Relaxed structures: Immm LiC(101) on Fd-3m Ge(100)

4 cells of LiC(101) on 4 of Ge(100), with [11-1] along [011]; the film is strained by +4.5% and −0.8% in the plane and −0.4% along its normal. The learned potential PET-MAD placed the film on the substrate, for up to three pairs of terminations. DFT then relaxed up to 6 Å on each side of the interface, with the rest of the substrate held and the rest of the film rigid, and the same atoms of each slab alone.

The interface (56 C, 64 Ge, 8 H and 56 Li atoms), relaxed in r2SCAN+rVV10:
184
Lattice="4.0008 0 0 0 16.0032 0 0 0 57.6" pbc="T T F"
H 1.194 2.016 7.27
H 2.812 2.007 7.275
H 1.194 6.016 7.27
H 2.812 6.008 7.275
H 1.194 10.017 7.27
H 2.812 10.009 7.275
H 1.194 14.018 7.27
H 2.812 14.01 7.275
Ge 0.005 2.009 8.214
Ge 0.005 6.01 8.214
Ge 0.005 10.011 8.214
Ge 0.005 14.011 8.214
Ge 0.003 0.008 9.592
Ge 0.003 4.009 9.592
Ge 0.003 8.01 9.592
Ge 0.003 12.011 9.592
Ge 2.004 0.005 11.001
Ge 2.004 4.005 11.001
Ge 2.004 8.006 11.001
Ge 2.004 12.007 11.001
Ge 2.001 2.005 12.422
Ge 2.001 6.005 12.422
Ge 2.001 10.006 12.422
Ge 2.001 14.007 12.422
Ge 0 2 13.838
Ge 0 6.001 13.838
Ge 0 10.002 13.838
Ge 0 14.003 13.838
Ge 0 0 15.253
Ge 0 4.001 15.253
Ge 0 8.002 15.253
Ge 0 12.002 15.253
Ge 2 0 16.668
Ge 2 4.001 16.668
Ge 2 8.002 16.668
Ge 2 12.002 16.668
Ge 2 2 18.082
Ge 2 6.001 18.082
Ge 2 10.002 18.082
Ge 2 14.003 18.082
Ge 0 2 19.497
Ge 0 6.001 19.497
Ge 0 10.002 19.497
Ge 0 14.003 19.497
Ge 0 0 20.911
Ge 0 4.001 20.911
Ge 0 8.002 20.911
Ge 0 12.002 20.911
Ge 2 0 22.326
Ge 2 4.001 22.326
Ge 2 8.002 22.326
Ge 2 12.002 22.326
Ge 2 2 23.74
Ge 2 6.001 23.74
Ge 2 10.002 23.74
Ge 2 14.003 23.74
Ge 0.012 13.974 25.142
Ge 3.999 2.05 25.166
Ge 3.99 5.98 25.19
Ge 0.004 10.003 25.154
Ge 0.026 15.994 26.481
Ge 3.914 8.018 26.578
Ge 0.127 11.989 26.585
Ge 3.962 4.006 26.684
Ge 2.016 0.113 27.882
Ge 1.906 7.999 28.025
Ge 2.157 11.886 28.038
Ge 1.956 3.947 28.156
Ge 2.001 14.048 29.174
Ge 2.621 6.034 29.436
Ge 2.025 1.872 29.523
Ge 2.612 9.942 29.514
Li 0.284 7.923 30.113
C 2.797 14.351 30.925
Li 3.998 0.798 31.092
Li 1.428 4.122 31.145
C 1.559 6.502 31.095
C 1.558 10.661 31.054
Li 3.451 12.024 31.114
C 1.395 11.441 32.032
C 1.208 7.166 32.106
C 3.144 14.734 32.069
C 3.425 3.757 32.188
C 0.092 2.704 32.28
Li 3.258 5.878 32.585
Li 0.72 9.282 32.689
Li 1.187 13.656 32.699
Li 2.034 2.015 32.842
Li 1.983 11.287 34.193
Li 3.076 15.187 34.193
Li 1.076 7.169 34.302
Li 3.981 3.232 34.403
C 0.735 9.348 34.908
C 3.973 10.345 34.892
C 2.688 1.318 34.976
C 3.762 5.38 35
C 3.017 6.387 34.966
C 1.746 13.352 34.962
C 1.007 14.364 34.975
C 1.964 2.338 35.066
Li 0.664 0.469 35.691
Li 1.701 4.506 35.692
Li 2.7 8.507 35.66
Li 3.686 12.493 35.664
Li 2.498 1.931 37.239
Li 3.498 5.932 37.239
Li 0.498 9.933 37.239
Li 1.498 13.934 37.239
C 1.238 0.117 37.942
C 0.408 1.052 37.944
C 2.238 4.118 37.942
C 1.409 5.053 37.944
C 3.239 8.119 37.942
C 2.409 9.053 37.944
C 0.238 12.12 37.942
C 3.409 13.054 37.944
Li 0.151 3.246 38.649
Li 1.151 7.247 38.649
Li 2.151 11.248 38.649
Li 3.151 15.249 38.649
Li 0.942 0.686 40.2
Li 1.942 4.687 40.2
Li 2.942 8.688 40.2
Li 3.942 12.689 40.2
C 0.682 2.873 40.903
C 3.853 3.808 40.906
C 1.682 6.874 40.903
C 0.853 7.809 40.906
C 2.683 10.875 40.903
C 1.853 11.809 40.906
C 3.683 14.875 40.903
C 2.853 15.81 40.906
Li 2.595 2.001 41.61
Li 3.596 6.002 41.61
Li 0.595 10.003 41.61
Li 1.595 14.004 41.61
Li 0.386 3.442 43.162
Li 1.386 7.443 43.162
Li 2.386 11.444 43.162
Li 3.386 15.444 43.162
C 3.127 1.628 43.865
C 2.297 2.563 43.868
C 0.126 5.629 43.865
C 3.297 6.564 43.868
C 1.126 9.63 43.865
C 0.296 10.565 43.868
C 2.127 13.63 43.865
C 1.297 14.565 43.868
Li 1.039 0.756 44.572
Li 2.04 4.757 44.572
Li 3.04 8.758 44.572
Li 0.039 12.759 44.572
Li 2.835 2.199 46.115
Li 3.835 6.2 46.115
Li 0.834 10.201 46.115
Li 1.835 14.202 46.115
C 1.533 0.341 46.813
C 0.793 1.348 46.824
C 2.534 4.342 46.813
C 1.793 5.349 46.824
C 3.534 8.342 46.813
C 2.793 9.35 46.824
C 0.533 12.343 46.813
C 3.794 13.351 46.824
Li 0.496 3.496 47.538
Li 1.496 7.497 47.538
Li 2.497 11.498 47.538
Li 3.497 15.498 47.538
Li 1.276 0.936 49.095
Li 2.276 4.937 49.095
Li 3.276 8.938 49.095
Li 0.276 12.938 49.095
C 3.265 0.12 49.797
C 1.008 3.114 49.797
C 0.265 4.12 49.797
C 2.008 7.114 49.797
C 1.265 8.121 49.797
C 3.008 11.115 49.797
C 2.265 12.122 49.797
C 0.008 15.116 49.797
Li 3.007 2.3 50.289
Li 0.006 6.301 50.289
Li 1.007 10.302 50.289
Li 2.007 14.302 50.289

The strained slab of Immm LiC(101) alone (56 C and 56 Li atoms), relaxed in r2SCAN+rVV10:
112
Lattice="4.0008 0 0 0 16.0032 0 0 0 32" pbc="T T F"
Li 0.658 0.428 6.602
Li 1.658 4.428 6.602
Li 2.658 8.429 6.602
Li 3.659 12.43 6.602
C 0.389 2.599 7.088
C 3.645 3.608 7.094
C 1.389 6.6 7.088
C 0.645 7.609 7.094
C 2.389 10.601 7.088
C 1.645 11.61 7.094
C 3.389 14.602 7.088
C 2.645 15.61 7.094
Li 2.365 1.773 7.802
Li 3.365 5.774 7.802
Li 0.364 9.775 7.802
Li 1.365 13.776 7.802
Li 0.143 3.215 9.365
Li 1.143 7.216 9.365
Li 2.143 11.217 9.365
Li 3.143 15.218 9.365
C 2.844 1.356 10.065
C 2.101 2.366 10.075
C 3.844 5.357 10.065
C 3.101 6.367 10.075
C 0.843 9.358 10.065
C 0.101 10.368 10.075
C 1.843 13.359 10.065
C 1.101 14.368 10.075
Li 0.797 0.503 10.779
Li 1.798 4.504 10.779
Li 2.798 8.505 10.779
Li 3.798 12.505 10.779
Li 2.604 1.95 12.33
Li 3.605 5.951 12.33
Li 0.604 9.952 12.33
Li 1.604 13.953 12.33
C 1.345 0.136 13.033
C 0.515 1.071 13.036
C 2.345 4.137 13.033
C 1.515 5.072 13.036
C 3.345 8.138 13.033
C 2.515 9.073 13.036
C 0.344 12.139 13.033
C 3.515 13.074 13.036
Li 0.257 3.265 13.74
Li 1.258 7.266 13.74
Li 2.258 11.267 13.74
Li 3.258 15.268 13.74
Li 1.048 0.705 15.292
Li 2.049 4.706 15.292
Li 3.049 8.707 15.292
Li 0.048 12.708 15.292
C 0.789 2.892 15.994
C 3.96 3.827 15.997
C 1.789 6.893 15.994
C 0.959 7.828 15.997
C 2.789 10.894 15.994
C 1.959 11.829 15.997
C 3.789 14.895 15.994
C 2.959 15.829 15.997
Li 2.702 2.021 16.701
Li 3.702 6.021 16.701
Li 0.702 10.022 16.701
Li 1.702 14.023 16.701
Li 0.492 3.461 18.253
Li 1.493 7.462 18.253
Li 2.493 11.463 18.253
Li 3.493 15.464 18.253
C 3.233 1.647 18.956
C 2.403 2.582 18.959
C 0.233 5.648 18.956
C 3.404 6.583 18.959
C 1.233 9.649 18.956
C 0.403 10.584 18.959
C 2.233 13.65 18.956
C 1.403 14.585 18.959
Li 1.146 0.775 19.663
Li 2.146 4.776 19.663
Li 3.146 8.777 19.663
Li 0.146 12.778 19.663
Li 2.941 2.219 21.206
Li 3.941 6.219 21.206
Li 0.941 10.22 21.206
Li 1.941 14.221 21.206
C 1.64 0.36 21.904
C 0.9 1.368 21.915
C 2.64 4.361 21.904
C 1.9 5.368 21.915
C 3.64 8.362 21.904
C 2.9 9.369 21.915
C 0.64 12.362 21.904
C 3.9 13.37 21.915
Li 0.603 3.515 22.629
Li 1.603 7.516 22.629
Li 2.603 11.517 22.629
Li 3.603 15.518 22.629
Li 1.382 0.955 24.186
Li 2.382 4.956 24.186
Li 3.383 8.957 24.186
Li 0.382 12.958 24.186
C 3.372 0.139 24.889
C 1.115 3.133 24.888
C 0.371 4.14 24.889
C 2.115 7.133 24.888
C 1.372 8.14 24.889
C 3.115 11.134 24.888
C 2.372 12.141 24.889
C 0.114 15.135 24.888
Li 3.114 2.319 25.38
Li 0.113 6.32 25.38
Li 1.113 10.321 25.38
Li 2.113 14.322 25.38
